Relaxed structures from a DFT study of cyclo[CH2CH2CH2CH2CH2CH] adsorbed on Pt(111)

They can include metastable forms and reference structures, such as a clean host or a free molecule. Learned potentials proposed many of the starting structures, and made any amorphous part.

A slab (C6H11Pt76), relaxed in rev-vdW-DF2 with the first 38 atoms held:
93
Lattice="12.1874 0 0 -6.0937 10.5546 0 0 0 25" pbc="T T F"
Pt 0 0 6
Pt 4.811 0.555 6
Pt 9.622 1.111 6
Pt 2.245 1.667 6
Pt 7.056 2.222 6
Pt -0.321 2.777 6
Pt 4.49 3.333 6
Pt 9.301 3.889 6
Pt 1.924 4.444 6
Pt 6.735 5 6
Pt -0.641 5.555 6
Pt 4.169 6.111 6
Pt -3.207 6.666 6
Pt 1.604 7.222 6
Pt 6.414 7.777 6
Pt -0.962 8.333 6
Pt 3.849 8.888 6
Pt -3.528 9.444 6
Pt 1.283 9.999 6
Pt 3.207 0.37 8.283
Pt 8.018 0.926 8.283
Pt 0.641 1.481 8.283
Pt 5.452 2.037 8.283
Pt 10.263 2.592 8.283
Pt 2.886 3.148 8.283
Pt 7.697 3.703 8.283
Pt 0.321 4.259 8.283
Pt 5.132 4.814 8.283
Pt -2.245 5.37 8.283
Pt 2.566 5.925 8.283
Pt 7.377 6.481 8.283
Pt 0 7.036 8.283
Pt 4.811 7.592 8.283
Pt -2.566 8.147 8.283
Pt 2.245 8.703 8.283
Pt -5.132 9.258 8.283
Pt -0.321 9.814 8.283
Pt 4.49 10.369 8.283
Pt 1.611 0.181 10.539
Pt 11.229 1.29 10.538
Pt 8.657 2.4 10.539
Pt 1.293 2.954 10.537
Pt 6.096 3.514 10.539
Pt -1.28 4.068 10.538
Pt 3.533 4.619 10.536
Pt 8.344 5.181 10.54
Pt 0.966 5.732 10.54
Pt 5.779 6.293 10.54
Pt -1.597 6.855 10.541
Pt 3.212 7.401 10.54
Pt -4.158 7.963 10.539
Pt 0.645 8.515 10.541
Pt 5.457 9.07 10.54
Pt 2.881 10.181 10.54
Pt 6.397 0.735 10.582
Pt 3.867 1.83 10.578
Pt -1.908 9.646 10.579
Pt 0.01 0.005 12.835
Pt 9.64 1.117 12.831
Pt 2.248 1.675 12.828
Pt 7.07 2.232 12.828
Pt -0.311 2.781 12.833
Pt 4.498 3.345 12.828
Pt 9.315 3.893 12.835
Pt 1.938 4.444 12.834
Pt 6.746 5.003 12.836
Pt -0.628 5.547 12.835
Pt 4.183 6.113 12.835
Pt -3.202 6.664 12.833
Pt 1.624 7.211 12.831
Pt 6.424 7.779 12.835
Pt -0.949 8.319 12.834
Pt 3.87 8.885 12.832
Pt -3.523 9.445 12.828
Pt 1.309 9.995 12.834
Pt 4.818 0.559 13.081
H -0.929 8.435 15.005
H 1.206 10.036 14.996
C 4.704 0.722 15.194
H 4.044 1.603 15.258
H 6.569 1.849 15.305
H -2.994 9.804 15.319
C 6.047 1.034 15.845
C -2.063 10.077 15.853
C -1.157 8.863 16.022
C 0.865 10.379 16.014
H 7.885 0.106 16.54
H -1.684 8.057 16.556
H 0.825 8.331 16.734
C 0.164 9.212 16.704
H 5.815 1.445 16.851
H -2.385 10.42 16.86
H -0.041 9.49 17.756

A slab (C6H11Pt76), relaxed in rev-vdW-DF2 with the first 38 atoms held:
93
Lattice="12.1874 0 0 -6.0937 10.5546 0 0 0 25" pbc="T T F"
Pt 0 0 6
Pt 4.811 0.555 6
Pt 9.622 1.111 6
Pt 2.245 1.667 6
Pt 7.056 2.222 6
Pt -0.321 2.777 6
Pt 4.49 3.333 6
Pt 9.301 3.889 6
Pt 1.924 4.444 6
Pt 6.735 5 6
Pt -0.641 5.555 6
Pt 4.169 6.111 6
Pt -3.207 6.666 6
Pt 1.604 7.222 6
Pt 6.414 7.777 6
Pt -0.962 8.333 6
Pt 3.849 8.888 6
Pt -3.528 9.444 6
Pt 1.283 9.999 6
Pt 3.207 0.37 8.283
Pt 8.018 0.926 8.283
Pt 0.641 1.481 8.283
Pt 5.452 2.037 8.283
Pt 10.263 2.592 8.283
Pt 2.886 3.148 8.283
Pt 7.697 3.703 8.283
Pt 0.321 4.259 8.283
Pt 5.132 4.814 8.283
Pt -2.245 5.37 8.283
Pt 2.566 5.925 8.283
Pt 7.377 6.481 8.283
Pt 0 7.036 8.283
Pt 4.811 7.592 8.283
Pt -2.566 8.147 8.283
Pt 2.245 8.703 8.283
Pt -5.132 9.258 8.283
Pt -0.321 9.814 8.283
Pt 4.49 10.369 8.283
Pt 1.606 0.182 10.541
Pt 6.424 0.742 10.538
Pt 11.228 1.295 10.542
Pt 3.852 1.851 10.539
Pt 1.277 2.962 10.54
Pt 6.101 3.515 10.539
Pt 3.532 4.627 10.537
Pt 0.958 5.736 10.54
Pt 5.784 6.288 10.537
Pt -1.6 6.848 10.543
Pt 3.212 7.403 10.539
Pt -4.165 7.953 10.537
Pt 0.646 8.517 10.541
Pt 5.455 9.067 10.54
Pt -1.922 9.628 10.539
Pt 2.891 10.187 10.539
Pt 8.675 2.426 10.575
Pt -1.3 4.07 10.583
Pt 8.359 5.164 10.579
Pt 4.818 0.562 12.833
Pt 9.621 1.109 12.828
Pt 2.262 1.668 12.832
Pt 7.057 2.222 12.828
Pt -0.298 2.781 12.835
Pt 4.5 3.34 12.834
Pt 1.949 4.452 12.831
Pt 6.734 5.009 12.829
Pt -0.62 5.568 12.833
Pt 4.178 6.12 12.834
Pt -3.209 6.678 12.831
Pt 1.621 7.234 12.833
Pt 6.421 7.783 12.835
Pt -0.953 8.345 12.832
Pt 3.859 8.892 12.836
Pt -3.518 9.451 12.836
Pt 1.289 10.005 12.837
Pt -6.084 10.553 12.831
Pt 9.299 3.892 13.084
H -0.405 2.824 15.003
H -0.698 5.476 15.001
C 9.104 3.871 15.198
H 9.554 1.741 15.318
H 8.009 3.75 15.263
H -3.108 6.049 15.316
C 9.794 2.68 15.854
C -2.67 5.185 15.853
C -0.887 2.842 16.022
C -1.164 5.355 16.02
H -0.936 6.293 16.549
H -0.461 1.976 16.552
C -0.515 4.155 16.706
H 0.579 4.276 16.735
H 9.336 2.574 16.861
H 9.047 5.191 16.86
H -0.858 4.118 17.758

A slab (C6H11Pt76), relaxed in rev-vdW-DF2 with the first 38 atoms held:
93
Lattice="12.1874 0 0 -6.0937 10.5546 0 0 0 25" pbc="T T F"
Pt 0 0 6
Pt 4.811 0.555 6
Pt 9.622 1.111 6
Pt 2.245 1.667 6
Pt 7.056 2.222 6
Pt -0.321 2.777 6
Pt 4.49 3.333 6
Pt 9.301 3.889 6
Pt 1.924 4.444 6
Pt 6.735 5 6
Pt -0.641 5.555 6
Pt 4.169 6.111 6
Pt -3.207 6.666 6
Pt 1.604 7.222 6
Pt 6.414 7.777 6
Pt -0.962 8.333 6
Pt 3.849 8.888 6
Pt -3.528 9.444 6
Pt 1.283 9.999 6
Pt 3.207 0.37 8.283
Pt 8.018 0.926 8.283
Pt 0.641 1.481 8.283
Pt 5.452 2.037 8.283
Pt 10.263 2.592 8.283
Pt 2.886 3.148 8.283
Pt 7.697 3.703 8.283
Pt 0.321 4.259 8.283
Pt 5.132 4.814 8.283
Pt -2.245 5.37 8.283
Pt 2.566 5.925 8.283
Pt 7.377 6.481 8.283
Pt 0 7.036 8.283
Pt 4.811 7.592 8.283
Pt -2.566 8.147 8.283
Pt 2.245 8.703 8.283
Pt -5.132 9.258 8.283
Pt -0.321 9.814 8.283
Pt 4.49 10.369 8.283
Pt 6.418 0.737 10.54
Pt 3.847 1.845 10.539
Pt 8.668 2.4 10.538
Pt 1.284 2.958 10.542
Pt 6.097 3.514 10.54
Pt -1.279 4.064 10.538
Pt 3.531 4.625 10.541
Pt 8.343 5.178 10.542
Pt 0.966 5.737 10.541
Pt 5.777 6.296 10.539
Pt -1.6 6.846 10.542
Pt 3.216 7.406 10.539
Pt -4.165 7.957 10.539
Pt 0.645 8.514 10.542
Pt -1.927 9.627 10.538
Pt 2.892 10.181 10.541
Pt 1.587 0.179 10.576
Pt 11.24 1.277 10.577
Pt 5.466 9.088 10.572
Pt 4.822 0.558 12.832
Pt 9.625 1.119 12.832
Pt 2.259 1.676 12.827
Pt 7.063 2.227 12.834
Pt -0.314 2.788 12.833
Pt 4.503 3.338 12.835
Pt 9.311 3.89 12.835
Pt 1.934 4.449 12.836
Pt 6.745 4.997 12.837
Pt -0.632 5.558 12.835
Pt 4.178 6.112 12.834
Pt -3.195 6.663 12.836
Pt 1.609 7.224 12.834
Pt 6.429 7.767 12.827
Pt -0.949 8.333 12.835
Pt 3.852 8.888 12.825
Pt -3.509 9.437 12.828
Pt 1.29 10.004 12.835
Pt 0.009 -0.001 13.046
C -0.018 0.032 15.154
H 11.525 0.911 15.345
H 1.817 1.192 15.319
H 4.418 9.185 15.313
H 6.031 8.444 15.455
H -4.055 9.985 15.457
C 1.366 0.268 15.732
C 5.433 9.336 15.729
C 1.291 0.369 17.27
C 5.354 9.437 17.267
H 0.702 1.263 17.544
H 4.68 10.268 17.54
H 2.307 0.52 17.669
H 4.903 8.513 17.663
H -4.807 8.799 17.669
C -5.45 9.676 17.869
H -5.522 9.773 18.965
